Relaxed structures from a DFT study of H2O adsorbed on Ru(0001) precovered with 1.9 (EtCp) per nm²

They can include metastable forms and reference structures, such as a clean host or a free molecule. Learned potentials proposed many of the starting structures, and made any amorphous part.

A slab (C21H29ORu100), relaxed in rev-vdW-DF2 with the first 50 atoms held:
151
Lattice="13.5531 0 0 -6.7765 11.7373 0 0 0 25" pbc="T T F"
Ru 0 1.565 6
Ru 2.711 1.565 6
Ru 5.421 1.565 6
Ru 8.132 1.565 6
Ru 10.842 1.565 6
Ru -1.355 3.912 6
Ru 1.355 3.912 6
Ru 4.066 3.912 6
Ru 6.777 3.912 6
Ru 9.487 3.912 6
Ru -2.711 6.26 6
Ru 0 6.26 6
Ru 2.711 6.26 6
Ru 5.421 6.26 6
Ru 8.132 6.26 6
Ru -4.066 8.607 6
Ru -1.355 8.607 6
Ru 1.355 8.607 6
Ru 4.066 8.607 6
Ru 6.776 8.607 6
Ru -5.421 10.955 6
Ru -2.711 10.955 6
Ru 0 10.955 6
Ru 2.711 10.955 6
Ru 5.421 10.955 6
Ru 1.355 0.782 8.138
Ru 4.066 0.782 8.138
Ru 6.777 0.782 8.138
Ru 9.487 0.782 8.138
Ru 12.198 0.782 8.138
Ru 0 3.13 8.138
Ru 2.711 3.13 8.138
Ru 5.421 3.13 8.138
Ru 8.132 3.13 8.138
Ru 10.843 3.13 8.138
Ru -1.355 5.477 8.138
Ru 1.355 5.477 8.138
Ru 4.066 5.477 8.138
Ru 6.777 5.477 8.138
Ru 9.487 5.477 8.138
Ru -2.711 7.825 8.138
Ru 0 7.825 8.138
Ru 2.711 7.825 8.138
Ru 5.421 7.825 8.138
Ru 8.132 7.825 8.138
Ru -4.066 10.172 8.138
Ru -1.355 10.172 8.138
Ru 1.355 10.172 8.138
Ru 4.066 10.172 8.138
Ru 6.777 10.172 8.138
Ru 1.352 8.607 10.248
Ru -5.425 10.954 10.241
Ru 0.005 1.573 10.27
Ru 2.711 1.566 10.257
Ru 5.419 1.567 10.289
Ru 8.14 1.564 10.288
Ru 10.842 1.565 10.287
Ru -1.349 3.919 10.263
Ru 1.357 3.905 10.285
Ru 4.073 3.916 10.27
Ru 6.778 3.913 10.263
Ru 9.489 3.921 10.267
Ru -2.702 6.259 10.27
Ru 0.004 6.259 10.282
Ru 2.717 6.261 10.286
Ru 5.423 6.257 10.267
Ru 8.133 6.251 10.258
Ru -4.057 8.607 10.272
Ru -1.35 8.607 10.29
Ru 4.063 8.61 10.281
Ru 6.78 8.602 10.278
Ru -2.71 10.958 10.277
Ru 0 10.957 10.27
Ru 2.709 10.956 10.255
Ru 5.419 10.956 10.279
Ru 6.791 0.802 12.327
Ru 9.5 0.813 12.333
Ru 12.2 0.808 12.323
Ru -0.027 3.142 12.328
Ru 2.74 3.145 12.328
Ru 5.428 3.141 12.334
Ru 8.129 3.097 12.317
Ru 10.861 3.115 12.328
Ru 4.08 5.43 12.322
Ru -1.323 5.462 12.334
Ru -2.65 7.816 12.333
Ru -0.031 7.817 12.335
Ru 5.418 7.827 12.31
Ru 8.124 7.814 12.345
Ru -1.343 10.153 12.322
Ru 6.78 10.167 12.315
Ru 1.346 0.795 12.368
Ru 4.089 0.79 12.433
Ru 1.364 5.456 12.357
Ru 6.775 5.465 12.441
Ru 9.515 5.458 12.379
Ru 2.736 7.812 12.378
Ru -4.052 10.17 12.375
Ru 1.353 10.181 12.374
Ru 4.098 10.183 12.43
C 9.279 6.769 14.416
C 1.884 8.548 14.409
C -5.041 11.022 14.412
C 1.709 0.75 14.495
C 3.136 1.154 14.489
C 7.689 5.057 14.523
C 9.147 5.324 14.512
C 6.979 6.307 14.527
C 7.968 7.407 14.461
C 3.267 8.128 14.473
C 4.093 9.358 14.506
C 1.793 10.02 14.495
C -3.679 10.531 14.483
C 3.2 10.489 14.497
C -2.803 11.723 14.518
H 7.12 0.805 14.672
H 12.407 0.751 14.662
H 2.076 4.694 14.713
H 0.53 4.891 14.731
O 1.379 5.39 14.718
H -3.352 7.28 14.722
H -5.902 10.42 14.722
H 1.069 7.912 14.769
H 3.454 2.116 14.9
H 7.277 4.133 14.935
H 3.478 11.461 14.908
H 10.072 3.436 14.974
H 5.991 6.432 14.972
H 3.572 7.197 14.956
H 7.815 8.333 15.022
H 5.085 9.385 14.963
H -3.413 9.601 14.987
H -1.816 11.71 14.977
H 0.631 2.513 15.076
H -2.418 4.836 15.135
C 10.105 4.486 15.329
H -0.186 10.144 15.303
C 0.761 1.475 15.439
C 0.81 10.574 15.516
C 7.496 0.353 15.616
C 12.943 0.843 15.633
H 8.476 0.818 15.808
H 6.228 11.575 16.076
H 12.314 1.467 16.286
H 6.814 0.657 16.425
H 1.258 1.551 16.428
H 1.109 10.176 16.508
C 9.802 4.538 16.833
H 8.796 4.148 17.05
H 9.851 5.571 17.21
H 10.528 3.934 17.398

A slab (C21H29ORu100), relaxed in rev-vdW-DF2 with the first 50 atoms held:
151
Lattice="13.5531 0 0 -6.7765 11.7373 0 0 0 25" pbc="T T F"
Ru 0 1.565 6
Ru 2.711 1.565 6
Ru 5.421 1.565 6
Ru 8.132 1.565 6
Ru 10.842 1.565 6
Ru -1.355 3.912 6
Ru 1.355 3.912 6
Ru 4.066 3.912 6
Ru 6.777 3.912 6
Ru 9.487 3.912 6
Ru -2.711 6.26 6
Ru 0 6.26 6
Ru 2.711 6.26 6
Ru 5.421 6.26 6
Ru 8.132 6.26 6
Ru -4.066 8.607 6
Ru -1.355 8.607 6
Ru 1.355 8.607 6
Ru 4.066 8.607 6
Ru 6.776 8.607 6
Ru -5.421 10.955 6
Ru -2.711 10.955 6
Ru 0 10.955 6
Ru 2.711 10.955 6
Ru 5.421 10.955 6
Ru 1.355 0.782 8.138
Ru 4.066 0.782 8.138
Ru 6.777 0.782 8.138
Ru 9.487 0.782 8.138
Ru 12.198 0.782 8.138
Ru 0 3.13 8.138
Ru 2.711 3.13 8.138
Ru 5.421 3.13 8.138
Ru 8.132 3.13 8.138
Ru 10.843 3.13 8.138
Ru -1.355 5.477 8.138
Ru 1.355 5.477 8.138
Ru 4.066 5.477 8.138
Ru 6.777 5.477 8.138
Ru 9.487 5.477 8.138
Ru -2.711 7.825 8.138
Ru 0 7.825 8.138
Ru 2.711 7.825 8.138
Ru 5.421 7.825 8.138
Ru 8.132 7.825 8.138
Ru -4.066 10.172 8.138
Ru -1.355 10.172 8.138
Ru 1.355 10.172 8.138
Ru 4.066 10.172 8.138
Ru 6.777 10.172 8.138
Ru 2.704 10.949 10.243
Ru -0.002 1.566 10.283
Ru 2.715 1.564 10.258
Ru 5.424 1.572 10.265
Ru 8.131 1.569 10.281
Ru 10.84 1.562 10.281
Ru -1.352 3.919 10.287
Ru 1.359 3.911 10.272
Ru 4.075 3.919 10.258
Ru 6.78 3.918 10.291
Ru 9.487 3.918 10.273
Ru -2.706 6.26 10.257
Ru 0.006 6.264 10.268
Ru 2.715 6.26 10.273
Ru 5.42 6.26 10.291
Ru 8.129 6.267 10.271
Ru -4.067 8.604 10.284
Ru -1.354 8.603 10.274
Ru 1.357 8.611 10.282
Ru 4.067 8.608 10.269
Ru 6.777 8.612 10.28
Ru -5.422 10.963 10.275
Ru -2.709 10.963 10.264
Ru -0.004 10.957 10.268
Ru 5.423 10.954 10.252
Ru 6.777 0.781 12.327
Ru 5.462 3.137 12.342
Ru 8.103 3.12 12.325
Ru 10.848 3.12 12.315
Ru -0.002 3.15 12.314
Ru 1.376 5.492 12.327
Ru 4.055 5.513 12.328
Ru -2.702 7.845 12.343
Ru 0.057 7.837 12.334
Ru 2.708 7.8 12.335
Ru 5.426 7.821 12.329
Ru 8.087 7.858 12.336
Ru -4.082 10.164 12.317
Ru -1.322 10.186 12.323
Ru 1.316 10.163 12.337
Ru 6.798 10.153 12.324
Ru 1.381 0.8 12.423
Ru 4.083 0.76 12.372
Ru 9.469 0.788 12.381
Ru 12.201 0.789 12.423
Ru 2.718 3.158 12.369
Ru -1.342 5.472 12.417
Ru 6.767 5.484 12.367
Ru 9.501 5.465 12.382
Ru 4.071 10.162 12.358
C 3.797 2.19 14.428
C -3.861 6.744 14.435
C 2.95 11.302 14.424
C 2.174 0.501 14.532
C 3.629 0.749 14.49
C 9.991 0.987 14.486
C 11.462 1.15 14.508
C 1.501 1.77 14.502
C 2.504 2.862 14.497
C -2.007 5.298 14.532
C 10.065 5.351 14.509
C -1.524 6.654 14.478
C -2.662 7.589 14.471
C 4.21 10.545 14.478
C 5.277 11.574 14.479
H 4.725 2.682 14.741
H 6.522 4.48 14.733
O 6.704 5.448 14.744
H 5.812 5.866 14.745
H -0.534 6.956 14.833
H 8.71 7.108 14.758
H 2.006 10.86 14.763
H 0.503 1.925 14.917
H 6.264 11.354 14.894
H 4.348 0.106 15
H 9.314 1.688 14.979
H 11.935 2.016 14.975
H -1.455 4.493 15.021
H 1.364 4.601 15.043
H 9.441 4.603 15.001
H -3.518 9.47 15.019
H -1.746 9.462 14.982
H -5.028 11.333 14.967
H 3.106 4.821 15.134
H 5.255 8.785 15.122
H 3.496 8.636 15.152
C 2.302 4.095 15.35
C -2.63 8.864 15.282
C 4.325 9.33 15.376
C -2.601 8.611 16.796
C 2.261 3.774 16.851
C 4.32 9.697 16.867
H 1.438 3.083 17.09
H -3.486 8.04 17.117
H -1.707 8.036 17.082
H 3.387 10.212 17.144
H 5.159 10.364 17.117
H 3.2 3.302 17.178
H 2.116 4.69 17.443
H -2.587 9.56 17.353
H 4.408 8.795 17.492

A slab (C21H29ORu100), relaxed in rev-vdW-DF2 with the first 50 atoms held:
151
Lattice="13.5531 0 0 -6.7765 11.7373 0 0 0 25" pbc="T T F"
Ru 0 1.565 6
Ru 2.711 1.565 6
Ru 5.421 1.565 6
Ru 8.132 1.565 6
Ru 10.842 1.565 6
Ru -1.355 3.912 6
Ru 1.355 3.912 6
Ru 4.066 3.912 6
Ru 6.777 3.912 6
Ru 9.487 3.912 6
Ru -2.711 6.26 6
Ru 0 6.26 6
Ru 2.711 6.26 6
Ru 5.421 6.26 6
Ru 8.132 6.26 6
Ru -4.066 8.607 6
Ru -1.355 8.607 6
Ru 1.355 8.607 6
Ru 4.066 8.607 6
Ru 6.776 8.607 6
Ru -5.421 10.955 6
Ru -2.711 10.955 6
Ru 0 10.955 6
Ru 2.711 10.955 6
Ru 5.421 10.955 6
Ru 1.355 0.782 8.138
Ru 4.066 0.782 8.138
Ru 6.777 0.782 8.138
Ru 9.487 0.782 8.138
Ru 12.198 0.782 8.138
Ru 0 3.13 8.138
Ru 2.711 3.13 8.138
Ru 5.421 3.13 8.138
Ru 8.132 3.13 8.138
Ru 10.843 3.13 8.138
Ru -1.355 5.477 8.138
Ru 1.355 5.477 8.138
Ru 4.066 5.477 8.138
Ru 6.777 5.477 8.138
Ru 9.487 5.477 8.138
Ru -2.711 7.825 8.138
Ru 0 7.825 8.138
Ru 2.711 7.825 8.138
Ru 5.421 7.825 8.138
Ru 8.132 7.825 8.138
Ru -4.066 10.172 8.138
Ru -1.355 10.172 8.138
Ru 1.355 10.172 8.138
Ru 4.066 10.172 8.138
Ru 6.777 10.172 8.138
Ru 2.708 1.569 10.244
Ru 9.496 3.91 10.243
Ru 1.349 8.61 10.244
Ru 0.004 1.57 10.27
Ru 5.423 1.57 10.283
Ru 8.137 1.56 10.276
Ru 10.839 1.563 10.282
Ru -1.352 3.917 10.269
Ru 1.354 3.906 10.283
Ru 4.069 3.917 10.276
Ru 6.784 3.917 10.268
Ru -2.71 6.256 10.277
Ru 0.003 6.259 10.281
Ru 2.711 6.26 10.285
Ru 5.421 6.26 10.273
Ru 8.142 6.255 10.27
Ru -4.067 8.607 10.28
Ru -1.359 8.608 10.29
Ru 4.063 8.61 10.27
Ru 6.777 8.606 10.277
Ru -5.42 10.958 10.26
Ru -2.716 10.954 10.279
Ru -0.005 10.952 10.274
Ru 2.712 10.953 10.259
Ru 5.421 10.951 10.279
Ru 6.787 0.781 12.312
Ru 9.504 0.796 12.327
Ru 12.193 0.806 12.321
Ru -0.029 3.134 12.328
Ru 2.735 3.144 12.336
Ru 5.418 3.137 12.325
Ru 10.878 3.105 12.335
Ru 4.065 5.441 12.316
Ru -1.33 5.478 12.333
Ru -2.679 7.819 12.323
Ru -0.03 7.824 12.329
Ru 5.433 7.838 12.313
Ru 8.113 7.829 12.317
Ru 6.786 10.15 12.319
Ru -1.348 10.157 12.326
Ru 1.343 0.792 12.364
Ru 4.088 0.785 12.4
Ru 8.139 3.128 12.364
Ru 1.357 5.446 12.357
Ru 6.765 5.501 12.438
Ru 9.512 5.485 12.396
Ru 2.726 7.803 12.374
Ru -4.062 10.145 12.442
Ru 1.352 10.175 12.369
Ru 4.088 10.173 12.429
C 2.984 1.163 14.415
C 1.886 8.445 14.406
C 4.012 0.15 14.495
C 1.645 0.54 14.487
C 7.924 3.616 14.467
C 9.23 4.27 14.45
C 6.922 4.699 14.514
C 9.08 5.712 14.527
C 7.614 5.961 14.506
C 3.28 8.074 14.472
C 4.067 9.326 14.506
C 1.749 9.916 14.489
C 3.14 10.428 14.496
C -3.448 10.577 14.533
C -4.866 10.818 14.499
H 12.323 0.533 14.628
H 7.158 0.677 14.685
H 0.624 4.704 14.734
H 2.176 4.711 14.653
O 1.397 5.313 14.73
H 3.141 2.181 14.785
H 10.14 3.751 14.766
H -3.37 7.552 14.767
H 1.092 7.783 14.765
H 5.93 4.559 14.947
H -1.67 5.653 14.855
H 7.191 6.875 14.93
H 3.629 7.148 14.932
H -5.594 10.103 14.89
H 3.389 11.41 14.902
H 4.968 0.323 14.984
H 7.777 2.688 15.02
H 5.058 9.382 14.958
H -2.996 9.701 15.001
H 0.542 2.228 15.205
H -0.255 10.035 15.246
C -3.56 6.617 15.337
C 0.674 1.164 15.479
C 0.743 10.435 15.506
C 7.458 0.209 15.648
C 12.864 0.506 15.6
C -2.229 6 15.748
H 8.436 0.636 15.919
H 6.16 11.189 15.906
H 9.442 6.932 16.246
H 12.236 1.032 16.336
H -1.596 6.739 16.261
H 6.734 0.513 16.42
H -2.367 5.138 16.419
H 1.161 1.155 16.477
H 1.005 9.997 16.491

A slab (C21H29ORu100), relaxed in rev-vdW-DF2 with the first 50 atoms held:
151
Lattice="13.5531 0 0 -6.7765 11.7373 0 0 0 25" pbc="T T F"
Ru 0 1.565 6
Ru 2.711 1.565 6
Ru 5.421 1.565 6
Ru 8.132 1.565 6
Ru 10.842 1.565 6
Ru -1.355 3.912 6
Ru 1.355 3.912 6
Ru 4.066 3.912 6
Ru 6.777 3.912 6
Ru 9.487 3.912 6
Ru -2.711 6.26 6
Ru 0 6.26 6
Ru 2.711 6.26 6
Ru 5.421 6.26 6
Ru 8.132 6.26 6
Ru -4.066 8.607 6
Ru -1.355 8.607 6
Ru 1.355 8.607 6
Ru 4.066 8.607 6
Ru 6.776 8.607 6
Ru -5.421 10.955 6
Ru -2.711 10.955 6
Ru 0 10.955 6
Ru 2.711 10.955 6
Ru 5.421 10.955 6
Ru 1.355 0.782 8.138
Ru 4.066 0.782 8.138
Ru 6.777 0.782 8.138
Ru 9.487 0.782 8.138
Ru 12.198 0.782 8.138
Ru 0 3.13 8.138
Ru 2.711 3.13 8.138
Ru 5.421 3.13 8.138
Ru 8.132 3.13 8.138
Ru 10.843 3.13 8.138
Ru -1.355 5.477 8.138
Ru 1.355 5.477 8.138
Ru 4.066 5.477 8.138
Ru 6.777 5.477 8.138
Ru 9.487 5.477 8.138
Ru -2.711 7.825 8.138
Ru 0 7.825 8.138
Ru 2.711 7.825 8.138
Ru 5.421 7.825 8.138
Ru 8.132 7.825 8.138
Ru -4.066 10.172 8.138
Ru -1.355 10.172 8.138
Ru 1.355 10.172 8.138
Ru 4.066 10.172 8.138
Ru 6.777 10.172 8.138
Ru 0.001 1.561 10.277
Ru 2.712 1.56 10.278
Ru 5.421 1.562 10.29
Ru 8.129 1.57 10.271
Ru 10.845 1.563 10.263
Ru -1.35 3.913 10.269
Ru 1.365 3.912 10.277
Ru 4.068 3.905 10.267
Ru 6.774 3.911 10.276
Ru 9.485 3.908 10.284
Ru -2.707 6.253 10.255
Ru 0.003 6.262 10.268
Ru 2.711 6.265 10.261
Ru 5.415 6.259 10.264
Ru 8.138 6.265 10.28
Ru -4.061 8.612 10.255
Ru -1.365 8.607 10.282
Ru 1.361 8.612 10.277
Ru 4.06 8.607 10.284
Ru 6.779 8.614 10.287
Ru -5.426 10.965 10.255
Ru -2.713 10.951 10.27
Ru 0.001 10.954 10.284
Ru 2.71 10.956 10.261
Ru 5.421 10.968 10.293
Ru 1.387 0.789 12.327
Ru 4.051 0.801 12.332
Ru 0.027 3.134 12.329
Ru 2.732 3.075 12.339
Ru 5.439 3.12 12.335
Ru 8.087 3.163 12.332
Ru 10.854 3.15 12.343
Ru 6.783 5.448 12.321
Ru -1.35 5.494 12.317
Ru 9.5 5.46 12.328
Ru -0.019 7.845 12.318
Ru 8.114 7.813 12.342
Ru 5.422 7.851 12.32
Ru 4.071 10.149 12.32
Ru -1.321 10.177 12.32
Ru 1.349 10.165 12.327
Ru 6.755 10.194 12.335
Ru 6.767 0.779 12.362
Ru 9.495 0.769 12.387
Ru 12.198 0.773 12.425
Ru 1.334 5.494 12.356
Ru 4.094 5.474 12.364
Ru -2.697 7.818 12.42
Ru -4.054 10.188 12.409
Ru 2.708 7.829 12.468
H 0.213 3.194 14.442
C 2.766 4.996 14.422
C -5.084 9.345 14.449
C 10.049 0.578 14.524
C 9.627 1.952 14.451
C 10.809 2.815 14.472
C 1.572 5.824 14.482
C 3.942 5.841 14.492
C -3.871 7.348 14.462
C 8.313 7.886 14.47
C -2.917 8.43 14.531
C -3.685 9.697 14.524
C 11.527 0.577 14.579
C 11.979 1.936 14.571
C 2.021 7.232 14.591
C 3.454 7.231 14.569
O 6.644 0.735 14.741
H 5.832 1.293 14.724
H 2.779 3.936 14.703
H -0.473 11.549 14.713
H 8.635 2.289 14.762
H -3.654 6.335 14.816
H 7.667 10.014 14.781
H 0.18 8.303 14.903
H 10.786 3.786 14.973
H 0.664 5.487 14.989
H 4.865 5.514 14.971
H 7.154 6.161 14.995
H 6.257 7.688 15.015
H 4.047 8.043 14.996
H -1.954 8.336 15.034
H -3.332 10.601 15.02
H 2.666 11.531 14.979
H 5.324 11.501 15.028
H 0.466 1.576 15.118
C -0.254 2.411 15.109
H 1.635 9.254 15.191
C 7.225 7.228 15.286
C 1.198 8.251 15.339
C -0.37 3.049 16.501
H -0.994 3.955 16.477
C 7.455 7.346 16.799
C 1.101 7.926 16.837
H 0.623 3.328 16.881
H 0.624 6.948 17.002
H 8.402 6.869 17.094
H 7.5 8.402 17.11
H -0.828 2.342 17.21
H 2.101 7.895 17.296
H 6.641 6.86 17.359
H 0.505 8.687 17.363
